Relaxed structures from a DFT study of Ta on Hf's site in free-standing monolayer 1T-HfS2

They can include metastable forms and reference structures, such as a clean host or a free molecule. Learned potentials proposed many of the starting structures, and made any amorphous part.

A slab (Hf35S72Ta, charge +2, net moment 1 μB), relaxed in r2SCAN+rVV10:
108
Lattice="21.7999 0 0 -10.8999 18.8793 0 0 0 19" pbc="T T F"
S 1.742 1.008 8.079
S 5.428 1.048 8.06
S 16.372 1.048 8.069
S 20.054 1.009 8.085
S 9.078 1.051 8.064
S 12.724 1.051 8.068
S -0.001 4.174 8.069
S 3.619 4.178 8.066
S 7.26 4.192 8.07
S 10.901 4.194 8.072
S 14.542 4.191 8.075
S 18.179 4.178 8.071
S -1.818 7.332 8.064
S 1.816 7.333 8.062
S 5.448 7.336 8.066
S 9.083 7.341 8.07
S 12.718 7.341 8.072
S 16.353 7.335 8.069
S -3.636 10.485 8.06
S 0 10.485 8.057
S 3.636 10.486 8.06
S 7.27 10.493 8.064
S 10.9 10.495 8.068
S 14.53 10.491 8.063
S -5.458 13.637 8.054
S -1.818 13.636 8.053
S 1.819 13.637 8.055
S 5.458 13.64 8.059
S 9.092 13.656 8.062
S 12.707 13.655 8.059
S -7.286 16.793 8.059
S -3.639 16.788 8.054
S 0.001 16.786 8.058
S 3.641 16.788 8.061
S 7.285 16.793 8.066
S 10.899 16.868 8.077
Hf 3.653 -0.001 9.497
Hf 7.275 0.001 9.496
Hf 10.901 0.001 9.5
Hf 14.528 0.001 9.504
Hf 18.152 0 9.506
Hf 5.452 3.149 9.508
Hf 9.084 3.149 9.507
Hf 12.715 3.148 9.511
Hf 16.346 3.15 9.515
Hf -1.822 3.159 9.509
Hf 1.82 3.161 9.507
Hf -3.636 6.297 9.506
Hf -0.001 6.298 9.495
Hf 3.637 6.298 9.5
Hf 7.268 6.293 9.507
Hf 10.9 6.293 9.509
Hf 14.531 6.294 9.512
Hf -5.449 9.438 9.501
Hf -1.816 9.441 9.495
Hf 1.816 9.441 9.495
Hf 5.45 9.439 9.5
Hf 9.084 9.438 9.506
Hf 12.715 9.438 9.506
Hf -7.263 12.579 9.495
Hf -3.631 12.585 9.489
Hf 0.001 12.586 9.49
Hf 3.632 12.586 9.492
Hf 7.264 12.58 9.497
Hf 10.899 12.582 9.506
Hf -9.071 15.716 9.497
Hf -5.444 15.73 9.481
Hf -1.815 15.731 9.489
Hf 1.815 15.731 9.493
Hf 5.444 15.731 9.49
Hf 9.071 15.72 9.504
Ta -10.894 18.872 9.486
S 0.002 2.009 10.918
S 3.616 2.084 10.934
S 7.259 2.092 10.938
S 10.899 2.094 10.941
S 14.54 2.092 10.945
S 18.186 2.085 10.942
S -1.807 5.226 10.943
S 1.808 5.226 10.941
S 5.442 5.24 10.94
S 9.08 5.243 10.944
S 12.718 5.243 10.947
S 16.357 5.241 10.946
S -3.63 8.388 10.938
S 0 8.385 10.933
S 3.63 8.386 10.936
S 7.264 8.393 10.94
S 10.9 8.394 10.944
S 14.536 8.394 10.942
S -5.453 11.546 10.932
S -1.818 11.539 10.929
S 1.817 11.538 10.93
S 5.453 11.544 10.934
S 9.083 11.547 10.938
S 12.718 11.547 10.937
S -7.277 14.702 10.931
S -3.641 14.689 10.925
S -0.001 14.685 10.928
S 3.64 14.688 10.93
S 7.278 14.701 10.937
S 10.902 14.706 10.932
S -5.471 17.83 10.932
S -1.825 17.829 10.932
S 1.821 17.829 10.936
S 5.47 17.83 10.94
S -9.158 17.873 10.913
S 9.161 17.872 10.917

A slab (Hf35S72Ta, charge +1), relaxed in r2SCAN+rVV10:
108
Lattice="21.7999 0 0 -10.8999 18.8793 0 0 0 19" pbc="T T F"
S 1.742 1.006 8.084
S 5.428 1.049 8.065
S 16.371 1.048 8.065
S 20.057 1.006 8.085
S 9.077 1.052 8.067
S 12.723 1.052 8.067
S 0.001 4.173 8.065
S 3.622 4.178 8.067
S 7.26 4.192 8.075
S 10.9 4.196 8.075
S 14.54 4.192 8.074
S 18.178 4.178 8.066
S -1.818 7.332 8.058
S 1.818 7.332 8.058
S 5.45 7.336 8.068
S 9.083 7.343 8.076
S 12.716 7.342 8.076
S 16.35 7.336 8.067
S -3.638 10.486 8.058
S 0 10.485 8.052
S 3.638 10.486 8.058
S 7.272 10.493 8.068
S 10.9 10.496 8.076
S 14.527 10.493 8.068
S -5.46 13.638 8.058
S -1.82 13.637 8.051
S 1.82 13.637 8.052
S 5.46 13.639 8.059
S 9.093 13.654 8.068
S 12.706 13.655 8.067
S -7.287 16.793 8.066
S -3.641 16.789 8.058
S 0 16.787 8.058
S 3.641 16.789 8.058
S 7.287 16.791 8.066
S 10.9 16.868 8.084
Hf 3.654 0 9.502
Hf 7.276 0.001 9.501
Hf 10.901 0.001 9.5
Hf 14.527 0.001 9.501
Hf 18.15 0.001 9.501
Hf 5.453 3.15 9.513
Hf 9.084 3.15 9.511
Hf 12.715 3.149 9.511
Hf -1.823 3.159 9.503
Hf 1.821 3.161 9.505
Hf 16.345 3.15 9.511
Hf -3.636 6.297 9.5
Hf 0 6.299 9.487
Hf 3.637 6.298 9.5
Hf 7.269 6.293 9.511
Hf 10.9 6.293 9.514
Hf 14.53 6.294 9.511
Hf -5.45 9.438 9.5
Hf -1.816 9.441 9.489
Hf 1.816 9.441 9.489
Hf 5.449 9.439 9.501
Hf 9.084 9.437 9.512
Hf 12.715 9.438 9.512
Hf -7.262 12.578 9.501
Hf -3.63 12.585 9.488
Hf 0 12.586 9.485
Hf 3.631 12.586 9.489
Hf 7.262 12.579 9.5
Hf 10.898 12.58 9.515
Hf -9.071 15.713 9.504
Hf -5.443 15.73 9.485
Hf -1.814 15.731 9.488
Hf 1.815 15.731 9.489
Hf 5.444 15.731 9.487
Hf 9.07 15.717 9.507
Ta -10.895 18.871 9.495
S 0 2.014 10.916
S 3.615 2.085 10.937
S 7.259 2.092 10.942
S 10.9 2.093 10.942
S 14.541 2.092 10.941
S 18.186 2.086 10.936
S -1.807 5.226 10.935
S 1.806 5.227 10.936
S 5.44 5.242 10.942
S 9.081 5.243 10.948
S 12.72 5.243 10.948
S 16.359 5.241 10.941
S -3.628 8.387 10.932
S 0 8.384 10.925
S 3.628 8.387 10.933
S 7.262 8.393 10.943
S 10.9 8.394 10.949
S 14.538 8.393 10.942
S -5.451 11.544 10.932
S -1.817 11.538 10.923
S 1.816 11.538 10.924
S 5.45 11.545 10.933
S 9.081 11.547 10.943
S 12.719 11.547 10.943
S -7.277 14.703 10.936
S -3.64 14.688 10.924
S 0 14.684 10.924
S 3.639 14.688 10.925
S 7.277 14.703 10.938
S 10.901 14.707 10.937
S -5.472 17.83 10.936
S -1.823 17.828 10.932
S 1.822 17.828 10.932
S 5.471 17.831 10.935
S -9.159 17.874 10.918
S 9.158 17.873 10.917

A slab (Hf35S72Ta, net moment 1 μB), relaxed in r2SCAN+rVV10:
108
Lattice="21.7999 0 0 -10.8999 18.8793 0 0 0 19" pbc="T T F"
S 1.766 1.007 8.047
S 5.439 1.049 8.046
S 12.711 13.645 8.048
S -7.272 16.784 8.035
S 10.91 16.847 8.048
S 16.374 1.046 8.084
S 20.046 1.012 8.101
S 9.082 1.05 8.063
S 12.725 1.05 8.072
S -0.012 4.171 8.067
S 3.615 4.179 8.064
S 7.261 4.192 8.064
S 10.901 4.195 8.073
S 14.541 4.191 8.08
S 18.181 4.176 8.083
S -1.815 7.329 8.071
S 1.811 7.332 8.064
S 5.444 7.338 8.067
S 9.083 7.343 8.068
S 12.717 7.342 8.073
S 16.353 7.335 8.071
S -3.634 10.483 8.062
S 0.004 10.483 8.064
S 3.634 10.489 8.065
S 7.268 10.496 8.068
S 10.9 10.496 8.066
S 14.531 10.49 8.064
S -5.453 13.633 8.053
S -1.814 13.634 8.057
S 1.823 13.635 8.065
S 5.456 13.646 8.066
S 9.089 13.659 8.066
S -3.633 16.785 8.053
S 0.005 16.785 8.063
S 3.645 16.787 8.072
S 7.282 16.804 8.069
Hf 3.632 0.006 9.465
Hf 7.266 0.002 9.493
Hf 10.901 0 9.502
Hf 14.536 -0.001 9.509
Hf -1.81 3.146 9.534
Hf 1.784 3.092 9.5
Hf 5.43 3.149 9.492
Hf 9.075 3.15 9.505
Hf 12.715 3.148 9.512
Hf 16.355 3.145 9.523
Hf -3.63 6.291 9.508
Hf 0.011 6.279 9.508
Hf 3.62 6.27 9.5
Hf 7.256 6.296 9.497
Hf 10.894 6.297 9.508
Hf 14.531 6.294 9.511
Hf -5.45 9.439 9.501
Hf -1.811 9.435 9.498
Hf 1.825 9.432 9.506
Hf 5.45 9.44 9.502
Hf 9.075 9.447 9.498
Hf 12.71 9.446 9.506
Hf -7.269 12.587 9.494
Hf -3.631 12.587 9.491
Hf 0.006 12.583 9.497
Hf 3.644 12.583 9.507
Hf 7.28 12.61 9.502
Hf 10.888 12.601 9.494
Hf -5.455 15.736 9.477
Hf -1.815 15.731 9.491
Hf 1.824 15.73 9.498
Hf 5.468 15.731 9.51
Hf 12.711 15.73 9.466
Hf 9.114 15.788 9.501
Ta -10.897 18.877 9.5
Hf 7.27 18.874 9.534
S 3.618 2.074 10.931
S 7.254 2.093 10.93
S 10.896 2.095 10.94
S 14.534 2.094 10.949
S 1.811 5.219 10.935
S 5.443 5.233 10.937
S 9.076 5.244 10.939
S 12.715 5.246 10.946
S 16.354 5.246 10.949
S -3.631 8.39 10.939
S 0 8.383 10.937
S 3.632 8.383 10.935
S 7.266 8.391 10.939
S 10.897 8.397 10.94
S 14.534 8.396 10.94
S -5.453 11.546 10.931
S -1.818 11.537 10.93
S 1.818 11.537 10.936
S 5.456 11.542 10.936
S 9.089 11.549 10.939
S 12.715 11.55 10.931
S -7.281 14.705 10.918
S -3.642 14.689 10.922
S -0.001 14.685 10.931
S 3.64 14.688 10.939
S 7.286 14.702 10.937
S 10.913 14.709 10.933
S -5.475 17.833 10.917
S -1.826 17.83 10.931
S 1.818 17.83 10.939
S -9.146 17.868 10.899
S -0.01 2.033 10.952
S 18.173 2.094 10.965
S -1.811 5.234 10.953
S 5.461 17.831 10.954
S 9.134 17.872 10.952

A slab (Hf35S72Ta, charge +1), relaxed in HSE06:
108
Lattice="21.8967 0 0 -10.9484 18.9631 0 0 0 19" pbc="T T F"
S 1.745 1.008 8.091
S 20.152 1.009 8.09
S 5.448 1.052 8.072
S 9.116 1.057 8.072
S 12.779 1.057 8.072
S 16.446 1.053 8.07
S 0.002 4.189 8.074
S 3.634 4.193 8.075
S 7.291 4.21 8.081
S 10.948 4.214 8.081
S 14.604 4.211 8.08
S 18.262 4.194 8.073
S -1.826 7.363 8.063
S 1.826 7.363 8.063
S 5.473 7.367 8.072
S 9.123 7.375 8.081
S 12.773 7.375 8.082
S 16.423 7.368 8.073
S -3.655 10.532 8.062
S 0 10.531 8.055
S 3.654 10.532 8.061
S 7.305 10.54 8.071
S 10.948 10.544 8.08
S 14.591 10.54 8.072
S -5.485 13.7 8.062
S -1.828 13.698 8.054
S 1.828 13.698 8.054
S 5.484 13.7 8.061
S 9.135 13.721 8.074
S 12.761 13.719 8.072
S -7.321 16.869 8.073
S -3.658 16.865 8.061
S 0 16.863 8.061
S 3.658 16.864 8.061
S 7.323 16.866 8.072
S 10.947 16.948 8.09
Hf 3.669 0 9.507
Hf 7.308 0.001 9.502
Hf 10.95 0.001 9.5
Hf 14.592 0.002 9.501
Hf 18.233 0.001 9.502
Hf -1.829 3.171 9.509
Hf 1.827 3.175 9.514
Hf 5.476 3.164 9.515
Hf 9.124 3.163 9.513
Hf 12.772 3.163 9.513
Hf 16.419 3.164 9.513
Hf -3.652 6.324 9.501
Hf -0.001 6.327 9.489
Hf 3.652 6.326 9.501
Hf 7.301 6.321 9.512
Hf 10.948 6.321 9.516
Hf 14.596 6.322 9.513
Hf -5.473 9.48 9.501
Hf -1.824 9.483 9.489
Hf 1.824 9.483 9.488
Hf 5.473 9.481 9.5
Hf 9.124 9.479 9.513
Hf 12.772 9.48 9.513
Hf -7.294 12.634 9.501
Hf -3.646 12.641 9.488
Hf 0 12.642 9.484
Hf 3.647 12.642 9.487
Hf 7.294 12.635 9.498
Hf 10.947 12.637 9.515
Hf -9.111 15.784 9.508
Hf -5.467 15.8 9.485
Hf -1.822 15.801 9.487
Hf 1.823 15.801 9.488
Hf 5.467 15.802 9.486
Hf 9.108 15.788 9.515
Ta -10.941 18.951 9.488
S 0 2.012 10.915
S 3.63 2.094 10.937
S 7.291 2.1 10.94
S 10.948 2.102 10.939
S 14.606 2.101 10.939
S 18.267 2.094 10.935
S -1.814 5.25 10.934
S 1.814 5.251 10.936
S 5.464 5.265 10.94
S 9.12 5.266 10.946
S 12.776 5.266 10.946
S 16.432 5.264 10.94
S -3.644 8.425 10.929
S 0 8.422 10.922
S 3.644 8.425 10.929
S 7.294 8.431 10.939
S 10.948 8.432 10.946
S 14.603 8.431 10.94
S -5.475 11.597 10.929
S -1.825 11.589 10.919
S 1.824 11.589 10.919
S 5.475 11.596 10.928
S 9.12 11.6 10.939
S 12.775 11.6 10.939
S 0 14.749 10.919
S -7.308 14.769 10.934
S -3.655 14.753 10.92
S 3.655 14.753 10.92
S 7.306 14.767 10.936
S 10.95 14.773 10.936
S -5.496 17.909 10.934
S -1.831 17.907 10.929
S 1.831 17.907 10.928
S 5.496 17.91 10.932
S -9.208 17.958 10.917
S 9.206 17.959 10.915

A slab (Hf35S72Ta, net moment 1 μB), relaxed in HSE06:
108
Lattice="21.8967 0 0 -10.9484 18.9631 0 0 0 19" pbc="T T F"
S 1.778 1.013 8.046
S 5.465 1.055 8.047
S 12.768 13.703 8.047
S -7.301 16.858 8.036
S 10.961 16.916 8.044
S 20.138 1.016 8.111
S 9.122 1.056 8.066
S 12.781 1.056 8.074
S 16.449 1.052 8.09
S -0.018 4.186 8.078
S 3.628 4.196 8.072
S 7.293 4.211 8.069
S 10.948 4.214 8.078
S 14.604 4.211 8.084
S 18.262 4.192 8.09
S -1.823 7.359 8.073
S 1.818 7.362 8.067
S 5.468 7.37 8.071
S 9.123 7.375 8.072
S 12.773 7.375 8.078
S 16.424 7.367 8.075
S -3.651 10.529 8.062
S 0.004 10.528 8.062
S 3.65 10.535 8.065
S 7.3 10.543 8.071
S 10.948 10.542 8.069
S 14.595 10.536 8.067
S -5.478 13.693 8.054
S -1.823 13.694 8.055
S 1.832 13.696 8.062
S 5.481 13.708 8.066
S 9.129 13.722 8.071
S -3.649 16.86 8.054
S 0.005 16.86 8.062
S 3.664 16.862 8.073
S 7.314 16.886 8.077
Hf 3.647 0.005 9.456
Hf 7.298 0.002 9.493
Hf 10.949 0 9.499
Hf 14.6 -0.001 9.506
Hf 1.781 3.086 9.502
Hf -1.818 3.159 9.544
Hf 5.454 3.164 9.491
Hf 9.115 3.163 9.506
Hf 12.771 3.163 9.512
Hf 16.425 3.16 9.522
Hf -3.647 6.319 9.507
Hf 0.012 6.305 9.51
Hf 3.633 6.293 9.5
Hf 7.288 6.323 9.498
Hf 10.942 6.325 9.509
Hf 14.595 6.322 9.513
Hf -5.474 9.481 9.5
Hf -1.819 9.476 9.492
Hf 1.833 9.473 9.502
Hf 5.474 9.482 9.5
Hf 9.116 9.49 9.498
Hf 12.767 9.488 9.507
Hf -7.301 12.642 9.493
Hf -3.647 12.642 9.486
Hf 0.006 12.638 9.489
Hf 3.661 12.64 9.502
Hf 7.315 12.671 9.5
Hf 10.935 12.658 9.491
Hf -5.477 15.804 9.477
Hf -1.823 15.8 9.486
Hf 1.833 15.801 9.492
Hf 5.494 15.8 9.51
Hf 12.767 15.801 9.456
Hf 9.167 15.878 9.5
Ta -10.947 18.96 9.503
Hf 7.303 18.958 9.543
S 3.635 2.077 10.924
S 7.286 2.101 10.926
S 10.944 2.103 10.936
S 14.597 2.103 10.945
S 1.82 5.241 10.93
S 5.467 5.256 10.933
S 9.116 5.267 10.937
S 12.771 5.269 10.944
S 16.425 5.27 10.945
S -3.647 8.428 10.932
S 0 8.422 10.931
S 3.648 8.421 10.929
S 7.298 8.428 10.934
S 10.945 8.434 10.937
S 14.599 8.434 10.937
S -5.476 11.597 10.925
S -1.825 11.589 10.92
S 1.825 11.589 10.927
S 5.48 11.593 10.928
S 9.13 11.601 10.934
S 12.772 11.603 10.927
S 0 14.749 10.92
S -7.314 14.771 10.91
S -3.655 14.752 10.915
S 3.654 14.753 10.93
S 7.319 14.767 10.929
S 10.967 14.777 10.923
S -9.189 17.947 10.893
S -5.5 17.911 10.91
S -1.832 17.907 10.924
S 1.826 17.907 10.932
S -0.012 2.047 10.957
S 18.249 2.106 10.964
S -1.82 5.261 10.953
S 5.482 17.909 10.952
S 9.169 17.949 10.957

A slab (Hf35S72Ta, charge -1, net moment 2 μB), relaxed in r2SCAN+rVV10:
108
Lattice="21.7999 0 0 -10.8999 18.8793 0 0 0 19" pbc="T T F"
S 1.776 1.025 8.01
S 5.432 1.042 8.047
S -0.012 4.182 8.046
S 3.619 4.184 8.047
S -7.284 16.778 8.046
S 9.079 1.046 8.062
S 12.726 1.046 8.069
S 16.377 1.044 8.077
S 20.038 1.033 8.059
S 7.259 4.191 8.056
S 10.899 4.194 8.066
S 14.54 4.192 8.069
S 18.174 4.184 8.063
S -1.817 7.336 8.061
S 1.812 7.338 8.055
S 5.445 7.34 8.062
S 9.081 7.342 8.066
S 12.716 7.342 8.071
S 16.35 7.338 8.066
S -3.635 10.488 8.062
S 0.004 10.488 8.062
S 3.636 10.493 8.064
S 7.269 10.498 8.07
S 10.9 10.496 8.07
S 14.53 10.491 8.066
S -5.455 13.638 8.062
S -1.815 13.639 8.062
S 1.826 13.64 8.068
S 12.711 13.648 8.064
S 5.461 13.651 8.072
S 9.093 13.66 8.077
S -3.639 16.78 8.055
S 0.005 16.781 8.064
S 3.653 16.783 8.072
S 7.297 16.799 8.076
S 10.914 16.837 8.059
Ta 0 0 9.5
Hf 3.552 0.001 9.471
Hf 7.229 0.003 9.492
Hf 10.9 0 9.5
Hf 18.247 -0.001 9.529
Hf -1.807 3.128 9.499
Hf 1.776 3.076 9.471
Hf 5.418 3.128 9.475
Hf 9.069 3.136 9.492
Hf 12.718 3.134 9.498
Hf 16.362 3.127 9.502
Hf -3.627 6.283 9.5
Hf 0.011 6.271 9.498
Hf 3.617 6.26 9.492
Hf 7.25 6.286 9.492
Hf 10.892 6.289 9.503
Hf 14.534 6.285 9.506
Hf -5.45 9.439 9.5
Hf -1.81 9.435 9.494
Hf 1.826 9.431 9.503
Hf 5.45 9.44 9.501
Hf 9.074 9.447 9.498
Hf 12.709 9.445 9.506
Hf -7.272 12.595 9.5
Hf -3.634 12.595 9.494
Hf 0.008 12.59 9.498
Hf 3.65 12.592 9.509
Hf 7.284 12.62 9.509
Hf 10.888 12.608 9.503
Hf -9.093 15.749 9.5
Hf -1.819 15.745 9.503
Hf 1.83 15.744 9.509
Hf 5.48 15.75 9.526
Hf -5.463 15.754 9.498
Hf 9.123 15.804 9.529
Hf 3.671 18.877 9.508
S -0.014 2.042 10.94
S 3.602 2.08 10.924
S 7.248 2.096 10.929
S 10.895 2.098 10.937
S 14.54 2.099 10.945
S -1.811 5.232 10.936
S 1.807 5.218 10.923
S 5.439 5.228 10.929
S 9.074 5.239 10.933
S 12.715 5.241 10.938
S 16.355 5.241 10.938
S -3.63 8.388 10.933
S 0 8.383 10.931
S 3.631 8.381 10.931
S 7.265 8.386 10.937
S 10.896 8.391 10.939
S 14.535 8.391 10.938
S -5.451 11.541 10.933
S -1.817 11.537 10.929
S 1.818 11.537 10.935
S 5.455 11.539 10.939
S 9.088 11.542 10.946
S 12.717 11.543 10.939
S -7.275 14.695 10.936
S -3.64 14.687 10.931
S 0 14.685 10.935
S 3.642 14.689 10.945
S -9.139 17.846 10.941
S -5.477 17.835 10.923
S -1.826 17.833 10.931
S 1.821 17.834 10.939
S 18.184 2.101 10.954
S 7.282 14.696 10.954
S 10.912 14.697 10.954
S 5.468 17.838 10.954
S 9.124 17.854 10.99

A slab (Hf35S72Ta, charge -1), relaxed in r2SCAN+rVV10:
108
Lattice="21.7999 0 0 -10.8999 18.8793 0 0 0 19" pbc="T T F"
S 20.057 1.019 8.04
S 0 4.185 8.03
S -7.293 16.793 8.048
S 7.289 16.79 8.042
S 1.741 1.026 8.062
S 5.421 1.041 8.062
S 9.074 1.048 8.065
S 12.724 1.047 8.062
S 16.375 1.042 8.058
S 3.622 4.184 8.057
S 7.256 4.189 8.064
S 10.9 4.193 8.067
S 14.545 4.189 8.06
S 18.18 4.183 8.054
S -1.816 7.336 8.059
S 1.816 7.335 8.059
S 5.447 7.337 8.063
S 9.083 7.341 8.069
S 12.717 7.341 8.068
S 16.353 7.338 8.061
S -3.637 10.49 8.059
S -0.001 10.489 8.059
S 3.636 10.489 8.06
S 7.27 10.494 8.066
S 10.901 10.499 8.068
S 14.529 10.496 8.067
S -5.461 13.647 8.069
S -1.822 13.64 8.061
S 1.819 13.64 8.06
S 5.46 13.644 8.065
S 9.091 13.656 8.068
S 12.709 13.662 8.069
S -3.65 16.785 8.067
S -0.002 16.783 8.058
S 3.646 16.785 8.062
S 10.893 16.861 8.086
Ta 0 0.001 9.502
Hf 7.237 0 9.502
Hf 10.9 0 9.5
Hf 14.563 -0.001 9.498
Hf 18.224 0.005 9.494
Hf 1.813 3.133 9.487
Hf 5.427 3.122 9.498
Hf 9.077 3.133 9.496
Hf 12.725 3.133 9.496
Hf 16.374 3.125 9.491
Hf 19.991 3.119 9.482
Hf -3.627 6.28 9.495
Hf -0.003 6.267 9.489
Hf 3.63 6.286 9.497
Hf 7.264 6.281 9.503
Hf 10.903 6.284 9.501
Hf 14.54 6.283 9.5
Hf -5.45 9.439 9.499
Hf -1.818 9.436 9.497
Hf 1.812 9.437 9.494
Hf 5.45 9.44 9.499
Hf 9.088 9.442 9.504
Hf 12.718 9.443 9.501
Hf -7.274 12.599 9.505
Hf -3.64 12.595 9.499
Hf -0.003 12.595 9.497
Hf 3.636 12.598 9.495
Hf 7.27 12.594 9.502
Hf 10.903 12.612 9.509
Hf -1.825 15.745 9.503
Hf 1.823 15.745 9.502
Hf 9.088 15.746 9.512
Hf -9.092 15.76 9.519
Hf -5.474 15.753 9.511
Hf 5.474 15.757 9.502
Hf -7.324 18.874 9.507
S 0.008 2.018 10.916
S 7.255 2.094 10.938
S 10.901 2.096 10.941
S 14.549 2.094 10.934
S -1.809 5.218 10.931
S 1.81 5.223 10.931
S 5.441 5.236 10.934
S 9.081 5.239 10.938
S 12.722 5.239 10.938
S 16.361 5.233 10.931
S -3.628 8.383 10.932
S 0 8.38 10.93
S 3.63 8.385 10.932
S 7.264 8.39 10.938
S 10.901 8.39 10.939
S 14.537 8.388 10.94
S -5.453 11.541 10.938
S -1.817 11.538 10.93
S 1.817 11.538 10.929
S 5.452 11.541 10.935
S 9.084 11.543 10.939
S 12.716 11.542 10.94
S -7.28 14.694 10.947
S -3.644 14.689 10.941
S 0 14.685 10.932
S 3.644 14.69 10.935
S 7.278 14.695 10.942
S -5.474 17.837 10.943
S -1.824 17.831 10.938
S 1.826 17.831 10.935
S 5.479 17.838 10.938
S 9.159 17.852 10.939
S 3.611 2.09 10.959
S 18.194 2.086 10.954
S 10.9 14.693 10.97
S -9.156 17.859 10.963

A slab (Hf35S72Ta, charge -1, net moment 2 μB), relaxed in HSE06:
108
Lattice="21.8967 0 0 -10.9484 18.9631 0 0 0 19" pbc="T T F"
S 1.79 1.032 7.997
S 5.454 1.043 8.05
S -0.016 4.203 8.041
S 3.632 4.203 8.047
S -7.318 16.845 8.048
S 16.453 1.047 8.08
S 20.123 1.046 8.057
S 9.117 1.05 8.066
S 12.782 1.052 8.071
S 7.29 4.209 8.061
S 10.945 4.213 8.072
S 14.6 4.212 8.071
S 18.253 4.206 8.061
S -1.826 7.369 8.058
S 1.82 7.37 8.052
S 5.47 7.372 8.065
S 9.121 7.374 8.074
S 12.77 7.375 8.079
S 16.42 7.372 8.067
S -3.653 10.534 8.059
S 0.005 10.535 8.054
S 3.654 10.54 8.06
S 7.303 10.545 8.074
S 10.948 10.54 8.078
S 14.592 10.537 8.072
S -5.481 13.698 8.065
S -1.824 13.7 8.057
S 1.837 13.702 8.061
S 5.49 13.716 8.072
S 9.136 13.723 8.086
S 12.768 13.704 8.071
S -3.658 16.854 8.057
S 0.006 16.857 8.061
S 3.675 16.858 8.071
S 7.339 16.877 8.082
S 10.969 16.9 8.063
Hf 7.253 0.002 9.491
Hf 10.948 0 9.496
Hf 14.644 -0.001 9.502
Hf 18.355 0.003 9.531
Hf -1.814 3.14 9.496
Hf 1.768 3.07 9.461
Hf 5.433 3.137 9.468
Hf 9.106 3.149 9.493
Hf 12.775 3.148 9.497
Hf 16.437 3.141 9.492
Hf -3.643 6.312 9.493
Hf 0.011 6.298 9.493
Hf 3.628 6.282 9.488
Hf 7.28 6.312 9.494
Hf 10.94 6.316 9.508
Hf 14.598 6.313 9.507
Hf -5.474 9.481 9.498
Hf -1.817 9.477 9.484
Hf 1.834 9.474 9.492
Hf 5.475 9.482 9.496
Hf 9.114 9.489 9.501
Hf 12.766 9.487 9.511
Hf -7.303 12.65 9.502
Hf 0.009 12.647 9.485
Hf -3.649 12.651 9.488
Hf 3.669 12.651 9.499
Hf 7.321 12.682 9.506
Hf 10.937 12.666 9.504
Hf -9.133 15.818 9.505
Hf -5.489 15.824 9.5
Hf -1.826 15.815 9.496
Hf 1.842 15.815 9.499
Hf 5.513 15.825 9.526
Hf 9.177 15.895 9.537
Hf -7.408 18.959 9.466
Ta 10.948 18.959 9.5
S -0.019 2.063 10.935
S 3.61 2.086 10.914
S 7.274 2.105 10.922
S 10.943 2.106 10.932
S 14.607 2.11 10.936
S 18.265 2.117 10.948
S 1.813 5.241 10.91
S 5.459 5.248 10.921
S -1.82 5.261 10.926
S 9.112 5.261 10.931
S 12.772 5.263 10.937
S 16.429 5.264 10.929
S -3.644 8.427 10.923
S 0.001 8.424 10.918
S 3.646 8.419 10.919
S 7.294 8.423 10.933
S 10.943 8.428 10.94
S 14.602 8.428 10.936
S -5.471 11.592 10.928
S -1.821 11.589 10.915
S 1.828 11.589 10.919
S 5.479 11.591 10.928
S 9.128 11.594 10.943
S 12.775 11.594 10.938
S -7.302 14.758 10.936
S -3.651 14.751 10.923
S 0.003 14.75 10.92
S 3.658 14.754 10.933
S 7.315 14.761 10.948
S -9.176 17.917 10.944
S -5.504 17.915 10.914
S -1.834 17.912 10.921
S 1.831 17.913 10.927
S 5.493 17.92 10.945
S 10.965 14.76 10.957
S 9.155 17.93 11.003
